Relaxed structures: Pnma Ca2Si(001) on Pbcm TlF(100)

3 cells of Ca2Si(001) on 4 of TlF(100), with [100] along [01-1]; the film is strained by +3.3% and −4.5% in the plane and +0.4% along its normal. The learned potential PET-MAD placed the film on the substrate, for up to three pairs of terminations. DFT then relaxed up to 6 Å on each side of the interface, with the rest of the substrate held and the rest of the film rigid, and the same atoms of each slab alone.

The interface (60 Ca, 48 F, 30 Si and 48 Tl atoms), relaxed in r2SCAN+rVV10:
186
Lattice="5.0438 5.3555 0 -10.0876 10.7111 0 0 0 53.76" pbc="T T F"
Tl 1.263 2.627 7.436
Tl -1.26 5.422 7.43
Tl 3.783 5.422 7.43
Tl -3.781 7.982 7.436
Tl 1.263 7.982 7.436
Tl -6.304 10.778 7.43
Tl -1.26 10.778 7.43
Tl -3.781 13.338 7.436
F -1.258 3.015 8.194
F -3.778 5.038 8.193
F 1.266 5.038 8.193
F -6.302 8.371 8.194
F -1.258 8.371 8.194
F -8.821 10.394 8.193
F -3.778 10.394 8.193
F -6.302 13.726 8.194
F 1.258 2.349 9.858
F -1.262 5.692 9.854
F 3.782 5.692 9.854
F -3.786 7.704 9.858
F 1.258 7.704 9.858
F -6.306 11.047 9.854
F -1.262 11.047 9.854
F -3.786 13.06 9.858
Tl -1.264 2.744 10.611
Tl -3.785 5.292 10.612
Tl 1.259 5.292 10.612
Tl -6.308 8.099 10.611
Tl -1.264 8.099 10.611
Tl -8.828 10.648 10.612
Tl -3.785 10.648 10.612
Tl -6.308 13.454 10.611
Tl 1.261 2.608 13.529
Tl -1.261 5.425 13.529
Tl 3.783 5.425 13.529
Tl -3.783 7.963 13.529
Tl 1.261 7.963 13.529
Tl -6.305 10.781 13.529
Tl -1.261 10.781 13.529
Tl -3.783 13.319 13.529
F -1.261 3.015 14.28
F -3.783 5.018 14.28
F 1.261 5.018 14.28
F -6.305 8.37 14.28
F -1.261 8.37 14.28
F -8.827 10.374 14.28
F -3.783 10.374 14.28
F -6.305 13.726 14.28
F 1.261 2.341 15.95
F -1.261 5.693 15.95
F 3.783 5.693 15.95
F -3.783 7.696 15.95
F 1.261 7.696 15.95
F -6.305 11.048 15.95
F -1.261 11.048 15.95
F -3.783 13.052 15.95
Tl -1.261 2.748 16.701
Tl -3.783 5.286 16.701
Tl 1.261 5.286 16.701
Tl -6.305 8.103 16.701
Tl -1.261 8.103 16.701
Tl -8.827 10.641 16.701
Tl -3.783 10.641 16.701
Tl -6.305 13.459 16.701
Tl 1.227 2.592 19.477
Tl -6.348 10.795 19.483
Tl 3.726 5.447 19.59
Tl -1.153 5.567 19.587
Tl -3.792 13.262 19.59
Tl -3.714 8.031 19.655
F -3.691 5.124 19.802
F -6.309 8.451 20.014
F -1.114 3.159 20.13
F -8.846 10.352 20.24
Tl -1.133 10.944 20.196
Tl 1.415 8.084 20.294
F -6.323 13.777 20.425
F 1.313 4.907 20.475
F -3.865 10.398 20.588
F -1.258 8.513 20.841
F 1.326 2.182 21.933
F 3.653 5.699 22.011
F -6.445 11.14 21.969
F -1.045 5.802 22.06
F -3.814 7.614 22.064
F -3.949 12.901 22.073
Tl -8.878 10.565 22.659
Tl -6.419 13.431 22.683
Tl 1.182 4.976 22.79
Tl -4.136 10.603 22.828
Tl -6.444 8.207 22.895
Tl -1.037 2.606 23.024
Tl -3.656 4.942 23.009
Tl -1.619 7.919 23.013
F -1.448 10.873 23.02
F 1.175 7.42 23.248
Ca -1.525 10.867 25.199
Ca 1.742 7.331 25.335
Ca -4.864 14.476 25.312
Si -0.422 1.311 25.917
Ca 1.628 3.508 25.941
Si -3.756 4.921 25.982
Si -7.134 8.456 25.965
Ca -5.113 10.645 26.036
Ca -1.778 7.111 26.116
Ca -1.514 3.713 27.495
Ca -4.922 7.288 27.505
Ca -8.255 10.873 27.5
Si 0.469 5.894 27.692
Si -2.89 9.485 27.689
Si -6.253 13.066 27.658
Ca 3.484 5.472 28.401
Ca -3.242 12.612 28.431
Ca 0.133 9.064 28.454
Ca 0.993 2.821 29.672
Ca -2.373 6.377 29.686
Ca -5.736 9.945 29.68
Si -2.029 3.197 30.391
Si -5.391 6.768 30.391
Si -8.754 10.338 30.391
Ca 0.947 6.366 30.619
Ca -2.415 9.936 30.619
Ca -5.778 13.507 30.619
Ca -0.809 0.912 31.997
Ca -4.172 4.482 31.997
Ca -7.535 8.053 31.997
Si 2.168 4.082 32.223
Si -1.194 7.652 32.223
Si -4.557 11.223 32.223
Ca -0.857 4.434 32.945
Ca -4.219 8.004 32.945
Ca -7.582 11.575 32.945
Ca 1.67 7.111 34.189
Ca -1.692 10.682 34.189
Ca -5.055 14.252 34.189
Si -0.35 1.405 34.907
Si -3.713 4.975 34.907
Si -7.075 8.545 34.907
Ca 1.715 3.594 35.135
Ca -1.647 7.165 35.135
Ca -5.01 10.735 35.135
Ca -1.572 3.692 36.517
Ca -4.934 7.263 36.517
Ca -8.297 10.833 36.517
Si 0.496 5.877 36.742
Si -2.866 9.447 36.742
Si -6.229 13.017 36.742
Ca 3.517 5.521 37.464
Ca 0.154 9.091 37.464
Ca -3.208 12.661 37.464
Ca 0.993 2.846 38.707
Ca -2.37 6.416 38.707
Ca -5.732 9.987 38.707
Si -2.029 3.197 39.426
Si -5.391 6.768 39.426
Si -8.754 10.338 39.426
Ca 0.947 6.366 39.654
Ca -2.415 9.936 39.654
Ca -5.778 13.507 39.654
Ca -0.809 0.912 41.032
Ca -4.172 4.482 41.032
Ca -7.535 8.053 41.032
Si 2.168 4.082 41.258
Si -1.194 7.652 41.258
Si -4.557 11.223 41.258
Ca -0.836 4.469 41.985
Ca -4.198 8.039 41.985
Ca -7.561 11.609 41.985
Ca 1.698 7.152 43.21
Ca -1.665 10.722 43.21
Ca -5.027 14.292 43.21
Si -0.354 1.355 43.995
Si -3.717 4.926 43.995
Si -7.079 8.496 43.995
Ca 1.661 3.534 44.125
Ca -1.702 7.104 44.125
Ca -5.064 10.674 44.125
Ca -1.449 3.791 45.62
Si 0.546 5.936 45.63
Ca -4.812 7.362 45.62
Si -2.816 9.506 45.63
Ca -8.174 10.932 45.62
Si -6.179 13.077 45.63
Ca 3.283 5.231 46.329
Ca -0.08 8.801 46.329
Ca -3.442 12.371 46.329

The strained slab of Pnma Ca2Si(001) alone (60 Ca and 30 Si atoms), relaxed in r2SCAN+rVV10:
90
Lattice="5.0438 5.3555 0 -10.0876 10.7111 0 0 0 34.56" pbc="T T F"
Ca 1.896 7.431 6.761
Ca -1.466 11.001 6.762
Ca -4.829 14.572 6.762
Si -0.415 1.337 7.453
Ca 1.58 3.524 7.473
Si -3.778 4.907 7.453
Ca -1.782 7.094 7.473
Si -7.14 8.478 7.454
Ca -5.145 10.665 7.474
Ca -1.528 3.749 8.981
Ca -4.89 7.32 8.98
Ca -8.253 10.89 8.981
Si 0.476 5.954 9.093
Si -2.887 9.524 9.094
Si -6.25 13.095 9.094
Ca 3.474 5.487 9.884
Ca 0.112 9.058 9.884
Ca -3.25 12.629 9.885
Ca 0.973 2.808 11.139
Ca -2.389 6.379 11.138
Ca -5.752 9.949 11.138
Si -2.042 3.203 11.847
Si -5.404 6.773 11.847
Si -8.767 10.344 11.847
Ca 0.934 6.372 12.075
Ca -2.429 9.942 12.075
Ca -5.791 13.513 12.075
Ca -0.823 0.918 13.452
Ca -4.185 4.488 13.452
Ca -7.548 8.059 13.452
Si 2.155 4.088 13.679
Si -1.207 7.658 13.679
Si -4.57 11.229 13.679
Ca -0.87 4.44 14.401
Ca -4.232 8.01 14.401
Ca -7.595 11.58 14.401
Ca 1.657 7.117 15.645
Ca -1.706 10.688 15.645
Ca -5.068 14.258 15.645
Si -0.363 1.41 16.363
Si -3.726 4.981 16.363
Si -7.088 8.551 16.363
Ca 1.702 3.6 16.591
Ca -1.661 7.17 16.591
Ca -5.023 10.741 16.591
Ca -1.585 3.698 17.973
Ca -4.947 7.268 17.973
Ca -8.31 10.839 17.973
Si 0.483 5.883 18.198
Si -2.88 9.453 18.198
Si -6.242 13.023 18.198
Ca 3.503 5.526 18.919
Ca 0.141 9.097 18.919
Ca -3.222 12.667 18.919
Ca 0.979 2.852 20.163
Ca -2.383 6.422 20.163
Ca -5.746 9.992 20.163
Si -2.042 3.203 20.882
Si -5.404 6.773 20.882
Si -8.767 10.344 20.882
Ca 0.934 6.372 21.11
Ca -2.429 9.942 21.11
Ca -5.791 13.513 21.11
Ca -0.823 0.918 22.487
Ca -4.185 4.488 22.487
Ca -7.548 8.059 22.487
Si 2.155 4.088 22.714
Si -1.207 7.658 22.714
Si -4.57 11.229 22.714
Ca -0.849 4.474 23.441
Ca -4.212 8.045 23.441
Ca -7.574 11.615 23.441
Ca 1.685 7.157 24.665
Ca -1.678 10.728 24.665
Ca -5.04 14.298 24.665
Si -0.367 1.361 25.451
Si -3.73 4.931 25.451
Si -7.092 8.502 25.451
Ca 1.648 3.539 25.58
Ca -1.715 7.11 25.58
Ca -5.077 10.68 25.58
Ca -1.462 3.797 27.076
Si 0.533 5.942 27.085
Ca -4.825 7.367 27.076
Si -2.83 9.512 27.085
Ca -8.187 10.938 27.076
Si -6.192 13.083 27.085
Ca 3.269 5.236 27.784
Ca -0.093 8.807 27.784
Ca -3.456 12.377 27.784
